Relaxed structures: Fm-3m Pt(110) on Pm-3m YMg(110)

2 cells of Pt(110) on 1 of YMg(110), with [001] along [001]; the film is strained by −3.4% and −3.4% in the plane and +6.6% along its normal. The learned potential PET-MAD placed the film on the substrate, for up to three pairs of terminations. DFT then relaxed up to 6 Å on each side of the interface, with the rest of the substrate held and the rest of the film rigid, and the same atoms of each slab alone.

The interface (Mg5Pt18Y5), relaxed in r2SCAN+rVV10:
28
Lattice="3.8025 0 0 0 5.3775 0 0 0 38.4" pbc="T T F"
Mg 1.899 2.679 6.879
Y 3.801 5.367 7.039
Y 3.798 2.687 9.548
Mg 1.901 0 9.635
Y 0 0 12.264
Mg 1.901 2.689 12.264
Y 3.799 2.698 14.839
Mg 1.898 0.01 15.122
Mg 1.893 2.711 17.536
Y 3.788 0.023 18.154
Pt 1.884 1.379 19.772
Pt 1.885 4.045 19.77
Pt 3.785 0.023 21.202
Pt 3.785 2.712 21.239
Pt 1.884 1.366 22.712
Pt 1.884 4.06 22.711
Pt 3.784 0.025 24.187
Pt 3.784 2.714 24.193
Pt 1.883 1.37 25.676
Pt 1.883 4.059 25.676
Pt 3.783 0.025 27.153
Pt 3.783 2.714 27.153
Pt 1.881 1.369 28.651
Pt 1.881 4.058 28.651
Pt 3.785 0.022 30.178
Pt 3.785 2.711 30.178
Pt 1.885 1.365 31.513
Pt 1.885 4.053 31.513

The strained slab of Fm-3m Pt(110) alone (Pt18), relaxed in r2SCAN+rVV10:
18
Lattice="3.8025 0 0 0 5.3775 0 0 0 25.6" pbc="T T F"
Pt 1.882 1.368 7.006
Pt 1.882 4.057 7.006
Pt 3.783 0.024 8.339
Pt 3.783 2.713 8.339
Pt 1.882 1.37 9.857
Pt 1.882 4.058 9.857
Pt 3.783 0.026 11.329
Pt 3.783 2.715 11.329
Pt 1.881 1.371 12.802
Pt 1.881 4.06 12.802
Pt 3.781 0.027 14.279
Pt 3.781 2.715 14.279
Pt 1.88 1.37 15.777
Pt 1.88 4.059 15.777
Pt 3.784 0.023 17.304
Pt 3.784 2.712 17.304
Pt 1.883 1.366 18.639
Pt 1.883 4.055 18.639
